Relaxed structures from a DFT study of these cases:
- atomic S on the Ir(111) surface; 1.7 S atoms/nm²
- subsurface interstitial S under the Ir(111) surface; 1.7 S atoms/nm²
- inward diffusion of S at the Ir(111) surface; 1.7 S atoms/nm²
- outward diffusion of S at the Ir(111) surface; 1.7 S atoms/nm²
- the transition state for diffusion of S into the Ir(111) surface; 1.7 S atoms/nm²

They can include metastable forms, forms that only their symmetry keeps from distorting, and reference structures, such as a clean host or a free molecule. Many lattices were held, and may come from another functional. Learned potentials proposed many of the starting structures, and made any amorphous part.

A slab (54 Ir and 1 S atoms), relaxed in rev-vdW-DF2 with the first 18 atoms held:
55
Lattice="8.1915 0 0 -4.0958 7.0941 0 0 0 24.6" pbc="T T F"
Ir 1.365 0.788 5.5
Ir 4.096 0.788 5.5
Ir 6.826 0.788 5.5
Ir 0 3.153 5.5
Ir 2.731 3.153 5.5
Ir 5.461 3.153 5.5
Ir -1.365 5.518 5.5
Ir 1.365 5.518 5.5
Ir 4.096 5.518 5.5
Ir 0 0 7.73
Ir 2.731 0 7.73
Ir 5.461 0 7.73
Ir -1.365 2.365 7.73
Ir 1.365 2.365 7.73
Ir 4.096 2.365 7.73
Ir -2.73 4.729 7.73
Ir 0 4.729 7.73
Ir 2.73 4.729 7.73
Ir 0.002 1.577 9.936
Ir 2.729 1.577 9.936
Ir 5.461 1.574 9.936
Ir -1.365 3.941 9.942
Ir 1.365 3.939 9.936
Ir 4.095 3.941 9.942
Ir -2.73 6.306 9.942
Ir 0.002 6.307 9.936
Ir 2.728 6.307 9.936
Ir 1.365 0.786 12.176
Ir 4.095 0.789 12.169
Ir 6.827 0.789 12.169
Ir -0.001 3.154 12.175
Ir 2.732 3.154 12.176
Ir 5.461 3.153 12.165
Ir -1.365 5.518 12.165
Ir 1.365 5.517 12.169
Ir 4.095 5.517 12.165
Ir 0.002 0.01 14.394
Ir 2.727 0.01 14.394
Ir 5.461 0 14.371
Ir -1.355 2.362 14.394
Ir 1.365 2.364 14.376
Ir 4.085 2.362 14.394
Ir -2.731 4.73 14.373
Ir 0.007 4.721 14.394
Ir 2.723 4.721 14.394
Ir -0.059 1.542 16.645
Ir 2.788 1.542 16.644
Ir 5.461 1.572 16.559
Ir -1.393 3.957 16.552
Ir 1.365 4.008 16.646
Ir 4.122 3.956 16.552
Ir -2.73 6.275 16.552
Ir 0.003 6.307 16.559
Ir 2.727 6.307 16.559
S 1.365 2.364 18.264

A slab (54 Ir and 1 S atoms), relaxed in rev-vdW-DF2 with the first 18 atoms held:
55
Lattice="8.1915 0 0 -4.0958 7.0941 0 0 0 24.6" pbc="T T F"
Ir 1.365 0.788 5.5
Ir 4.096 0.788 5.5
Ir 6.826 0.788 5.5
Ir 0 3.153 5.5
Ir 2.731 3.153 5.5
Ir 5.461 3.153 5.5
Ir -1.365 5.518 5.5
Ir 1.365 5.518 5.5
Ir 4.096 5.518 5.5
Ir 0 0 7.73
Ir 2.731 0 7.73
Ir 5.461 0 7.73
Ir -1.365 2.365 7.73
Ir 1.365 2.365 7.73
Ir 4.096 2.365 7.73
Ir -2.73 4.729 7.73
Ir 0 4.729 7.73
Ir 2.73 4.729 7.73
Ir -0.003 1.578 9.942
Ir 2.734 1.579 9.942
Ir 5.461 1.577 9.936
Ir -1.365 3.941 9.936
Ir 1.365 3.945 9.936
Ir 4.096 3.941 9.936
Ir -2.73 6.302 9.942
Ir 0.003 6.304 9.936
Ir 2.727 6.304 9.936
Ir 1.365 0.789 12.126
Ir 4.096 0.789 12.175
Ir 6.826 0.789 12.176
Ir 0 3.153 12.176
Ir 2.731 3.153 12.176
Ir 5.461 3.153 12.165
Ir -1.366 5.518 12.175
Ir 1.365 5.518 12.179
Ir 4.096 5.518 12.176
Ir 0 0.001 14.379
Ir 2.73 0.001 14.379
Ir -1.361 2.363 14.386
Ir 1.365 2.365 14.379
Ir 4.091 2.363 14.386
Ir -2.731 4.736 14.386
Ir 0.008 4.735 14.397
Ir 2.721 4.735 14.397
Ir 1.365 7.084 14.397
Ir 0.004 1.575 16.553
Ir 2.727 1.575 16.554
Ir 5.461 1.616 16.564
Ir -1.399 3.922 16.564
Ir 1.365 3.885 16.643
Ir 4.129 3.923 16.563
Ir -2.73 6.311 16.554
Ir -0.049 6.335 16.643
Ir 2.78 6.335 16.643
S 1.365 5.518 18.277

A slab (54 Ir and 1 S atoms), relaxed in rev-vdW-DF2 with the first 18 atoms held:
55
Lattice="8.1915 0 0 -4.0958 7.0941 0 0 0 24.6" pbc="T T F"
Ir 1.365 0.788 5.5
Ir 4.096 0.788 5.5
Ir 6.826 0.788 5.5
Ir 0 3.153 5.5
Ir 2.731 3.153 5.5
Ir 5.461 3.153 5.5
Ir -1.365 5.518 5.5
Ir 1.365 5.518 5.5
Ir 4.096 5.518 5.5
Ir 0 0 7.73
Ir 2.731 0 7.73
Ir 5.461 0 7.73
Ir -1.365 2.365 7.73
Ir 1.365 2.365 7.73
Ir 4.096 2.365 7.73
Ir -2.73 4.729 7.73
Ir 0 4.729 7.73
Ir 2.73 4.729 7.73
Ir -0.002 1.582 9.933
Ir 2.734 1.578 9.948
Ir 5.468 1.573 9.93
Ir -1.367 3.943 9.934
Ir 1.363 3.943 9.93
Ir 4.096 3.937 9.948
Ir -2.73 6.306 9.934
Ir -0.002 6.307 9.934
Ir 2.725 6.305 9.933
Ir 1.361 0.781 12.155
Ir 4.085 0.794 12.161
Ir 6.825 0.79 12.174
Ir -0.001 3.152 12.176
Ir 2.728 3.155 12.156
Ir 5.452 3.16 12.161
Ir -1.369 5.521 12.185
Ir 1.366 5.521 12.176
Ir 4.101 5.525 12.155
Ir 2.733 0.039 14.38
Ir 5.443 0.009 14.361
Ir 8.129 0.037 14.41
Ir 1.362 2.35 14.361
Ir 4.082 2.373 14.406
Ir 6.811 2.377 14.361
Ir 0.022 4.718 14.411
Ir 2.742 4.74 14.361
Ir 5.43 4.709 14.379
S 7.744 0.26 16.649
Ir 2.691 1.573 16.587
Ir -1.372 3.918 16.574
Ir 1.373 3.94 16.597
Ir 4.081 3.979 16.587
Ir -2.561 6.209 16.571
Ir 0.017 6.326 16.575
Ir 5.485 1.564 16.651
Ir 0.052 2.111 17.604
Ir 2.293 5.999 17.607

A slab (54 Ir and 1 S atoms), relaxed in rev-vdW-DF2 with the first 18 atoms held:
55
Lattice="8.1915 0 0 -4.0958 7.0941 0 0 0 24.6" pbc="T T F"
Ir 1.365 0.788 5.5
Ir 4.096 0.788 5.5
Ir 6.826 0.788 5.5
Ir 0 3.153 5.5
Ir 2.731 3.153 5.5
Ir 5.461 3.153 5.5
Ir -1.365 5.518 5.5
Ir 1.365 5.518 5.5
Ir 4.096 5.518 5.5
Ir 0 0 7.73
Ir 2.731 0 7.73
Ir 5.461 0 7.73
Ir -1.365 2.365 7.73
Ir 1.365 2.365 7.73
Ir 4.096 2.365 7.73
Ir -2.73 4.729 7.73
Ir 0 4.729 7.73
Ir 2.73 4.729 7.73
Ir 0.001 1.576 9.937
Ir 2.73 1.574 9.939
Ir 5.465 1.572 9.936
Ir -1.36 3.94 9.936
Ir 1.363 3.942 9.932
Ir 4.097 3.941 9.949
Ir -2.729 6.308 9.939
Ir -0.002 6.307 9.933
Ir 2.729 6.308 9.932
Ir 1.369 0.787 12.175
Ir 4.096 0.789 12.172
Ir 6.827 0.786 12.175
Ir 0.002 3.154 12.175
Ir 2.718 3.152 12.166
Ir 5.447 3.161 12.157
Ir -1.366 5.517 12.173
Ir 1.364 5.519 12.167
Ir 4.09 5.529 12.166
Ir 6.809 2.375 14.348
Ir 5.476 0.004 14.396
Ir 8.181 0.016 14.422
Ir 1.346 2.366 14.423
Ir 4.114 2.372 14.366
Ir 0.004 4.715 14.396
Ir 2.737 4.726 14.36
Ir 5.464 4.71 14.366
Ir -1.35 7.086 14.373
S 0.718 1.163 16.531
Ir 4.072 3.955 16.549
Ir 5.466 1.535 16.568
Ir 2.893 1.635 16.622
Ir -1.328 3.96 16.567
Ir 1.377 4.017 16.622
Ir -2.702 6.137 16.621
Ir 0.025 6.292 16.582
Ir 2.67 6.256 16.621
Ir -0.661 1.963 17.911

A slab (54 Ir and 1 S atoms), relaxed in rev-vdW-DF2 with the first 18 atoms held:
55
Lattice="8.1915 0 0 -4.0958 7.0941 0 0 0 24.6" pbc="T T F"
Ir 1.365 0.788 5.5
Ir 4.096 0.788 5.5
Ir 6.826 0.788 5.5
Ir 0 3.153 5.5
Ir 2.731 3.153 5.5
Ir 5.461 3.153 5.5
Ir -1.365 5.518 5.5
Ir 1.365 5.518 5.5
Ir 4.096 5.518 5.5
Ir 0 0 7.73
Ir 2.731 0 7.73
Ir 5.461 0 7.73
Ir -1.365 2.365 7.73
Ir 1.365 2.365 7.73
Ir 4.096 2.365 7.73
Ir -2.73 4.729 7.73
Ir 0 4.729 7.73
Ir 2.73 4.729 7.73
Ir 0.002 1.571 9.933
Ir 2.74 1.571 9.926
Ir 5.458 1.575 9.943
Ir -1.37 3.944 9.926
Ir 1.371 3.942 9.933
Ir 4.098 3.952 9.932
Ir -2.739 6.298 9.931
Ir 0 6.31 9.943
Ir 2.725 6.309 9.941
Ir 1.312 0.762 12.142
Ir -0.051 3.183 12.146
Ir 2.728 3.213 12.142
Ir 4.123 0.772 12.184
Ir 6.811 0.794 12.194
Ir 5.457 3.17 12.165
Ir -1.382 5.514 12.165
Ir 1.353 5.529 12.194
Ir 4.088 5.523 12.19
S 1.966 2.018 13.903
Ir 6.798 2.363 14.347
Ir -0.012 4.758 14.346
Ir 5.434 4.746 14.441
Ir 0.001 0.032 14.476
Ir 4.154 2.379 14.485
Ir 2.704 4.713 14.475
Ir -1.348 7.038 14.485
Ir 1.4 7.075 14.468
Ir 0.815 2.687 15.63
Ir -1.371 3.945 16.645
Ir 5.63 1.577 16.652
Ir 4.138 3.89 16.675
Ir 0.085 6.161 16.652
Ir -2.663 6.295 16.675
Ir 2.724 6.31 16.676
Ir 2.907 1.476 16.798
Ir -0.023 1.227 17.417
Ir 1.655 4.138 17.422

A slab (54 Ir and 1 S atoms), relaxed in rev-vdW-DF2 with the first 18 atoms held:
55
Lattice="8.1915 0 0 -4.0958 7.0941 0 0 0 24.6" pbc="T T F"
Ir 1.365 0.788 5.5
Ir 4.096 0.788 5.5
Ir 6.826 0.788 5.5
Ir 0 3.153 5.5
Ir 2.731 3.153 5.5
Ir 5.461 3.153 5.5
Ir -1.365 5.518 5.5
Ir 1.365 5.518 5.5
Ir 4.096 5.518 5.5
Ir 0 0 7.73
Ir 2.731 0 7.73
Ir 5.461 0 7.73
Ir -1.365 2.365 7.73
Ir 1.365 2.365 7.73
Ir 4.096 2.365 7.73
Ir -2.73 4.729 7.73
Ir 0 4.729 7.73
Ir 2.73 4.729 7.73
Ir 0 1.576 9.945
Ir 2.737 1.561 9.926
Ir 5.455 1.561 9.926
Ir 4.096 3.941 9.907
Ir -1.355 3.954 9.926
Ir 1.355 3.954 9.926
Ir -2.714 6.308 9.926
Ir 2.715 6.308 9.926
Ir 0 6.306 9.954
Ir 2.591 3.072 12.071
Ir 5.601 3.072 12.071
Ir 4.096 5.678 12.071
Ir 1.375 0.783 12.235
Ir 4.096 0.773 12.239
Ir 6.817 0.782 12.235
Ir 0 3.164 12.235
Ir -1.353 5.525 12.239
Ir 1.352 5.525 12.239
S 4.097 3.941 13.405
Ir 2.714 0.009 14.496
Ir 5.478 0.009 14.496
Ir 1.369 2.366 14.489
Ir 6.823 2.366 14.489
Ir 0 4.71 14.496
Ir 4.096 7.09 14.489
Ir 4.096 2.185 14.718
Ir -2.575 4.819 14.718
Ir 2.575 4.819 14.717
Ir 0 1.576 16.733
Ir 0 6.306 16.706
Ir 2.673 1.567 16.785
Ir 5.52 1.567 16.785
Ir -1.328 3.894 16.785
Ir 1.329 3.895 16.784
Ir 4.096 3.941 16.783
Ir -2.752 6.361 16.785
Ir 2.753 6.36 16.784

A slab (54 Ir and 1 S atoms), relaxed in rev-vdW-DF2 with the first 18 atoms held:
55
Lattice="8.1915 0 0 -4.0958 7.0941 0 0 0 24.6" pbc="T T F"
Ir 1.365 0.788 5.5
Ir 4.096 0.788 5.5
Ir 6.826 0.788 5.5
Ir 0 3.153 5.5
Ir 2.731 3.153 5.5
Ir 5.461 3.153 5.5
Ir -1.365 5.518 5.5
Ir 1.365 5.518 5.5
Ir 4.096 5.518 5.5
Ir 0 0 7.73
Ir 2.731 0 7.73
Ir 5.461 0 7.73
Ir -1.365 2.365 7.73
Ir 1.365 2.365 7.73
Ir 4.096 2.365 7.73
Ir -2.73 4.729 7.73
Ir 0 4.729 7.73
Ir 2.73 4.729 7.73
Ir 0 1.575 9.93
Ir 2.729 1.581 9.937
Ir 5.462 1.579 9.933
Ir -1.355 3.938 9.934
Ir 1.366 3.94 9.929
Ir 4.084 3.938 9.937
Ir -2.733 6.316 9.942
Ir 0.005 6.302 9.939
Ir 2.733 6.305 9.93
Ir 5.464 3.162 12.113
Ir 1.367 0.82 12.191
Ir 4.077 0.796 12.164
Ir 6.843 0.797 12.169
Ir 0.021 3.144 12.19
Ir 2.71 3.143 12.206
Ir -1.377 5.522 12.155
Ir 1.364 5.501 12.169
Ir 4.101 5.518 12.171
Ir -1.355 2.363 14.342
Ir 0.015 4.7 14.35
Ir 5.443 4.725 14.348
Ir 0.015 0.012 14.367
Ir 2.707 0.047 14.377
Ir 4.078 2.367 14.354
Ir 2.714 4.686 14.409
Ir 1.371 7.084 14.373
Ir 5.455 1.547 16.516
Ir -0.001 1.574 16.55
Ir 1.241 3.79 16.465
Ir -1.351 3.963 16.499
Ir 0.043 6.246 16.528
Ir 2.778 1.596 16.571
Ir 4.258 3.838 16.577
Ir -2.74 6.278 16.579
Ir 2.705 6.421 16.579
S 1.391 0.802 18.254
Ir 2.666 4.633 18.256

A slab (54 Ir and 1 S atoms), relaxed in rev-vdW-DF2 with the first 18 atoms held:
55
Lattice="8.1915 0 0 -4.0958 7.0941 0 0 0 24.6" pbc="T T F"
Ir 1.365 0.788 5.5
Ir 4.096 0.788 5.5
Ir 6.826 0.788 5.5
Ir 0 3.153 5.5
Ir 2.731 3.153 5.5
Ir 5.461 3.153 5.5
Ir -1.365 5.518 5.5
Ir 1.365 5.518 5.5
Ir 4.096 5.518 5.5
Ir 0 0 7.73
Ir 2.731 0 7.73
Ir 5.461 0 7.73
Ir -1.365 2.365 7.73
Ir 1.365 2.365 7.73
Ir 4.096 2.365 7.73
Ir -2.73 4.729 7.73
Ir 0 4.729 7.73
Ir 2.73 4.729 7.73
Ir 0 1.574 9.931
Ir 2.729 1.578 9.937
Ir 5.459 1.58 9.939
Ir -1.364 3.936 9.933
Ir 1.364 3.941 9.938
Ir 4.085 3.934 9.935
Ir -2.734 6.315 9.934
Ir 0.006 6.311 9.939
Ir 2.734 6.305 9.928
Ir -1.362 5.522 12.12
Ir 1.361 0.815 12.184
Ir 4.081 0.804 12.178
Ir 6.836 0.793 12.172
Ir 0.02 3.144 12.171
Ir 2.707 3.144 12.191
Ir 5.473 3.162 12.159
Ir 1.361 5.514 12.177
Ir 4.113 5.508 12.163
Ir -1.335 2.364 14.347
Ir 0.028 4.672 14.346
Ir 2.703 0.004 14.37
Ir 5.463 0.02 14.413
Ir 4.065 2.427 14.414
Ir -2.722 4.723 14.358
Ir 2.717 4.736 14.353
Ir 4.094 7.07 14.352
S 2.169 1.848 15.72
Ir -0.01 1.567 16.478
Ir -1.334 3.931 16.502
Ir 0.124 6.235 16.535
Ir 5.433 1.543 16.615
Ir 1.287 3.968 16.62
Ir -2.742 6.269 16.594
Ir 2.778 6.294 16.555
Ir 4.264 4.018 16.654
Ir 2.945 1.001 17.611
Ir 2.793 3.268 18.444
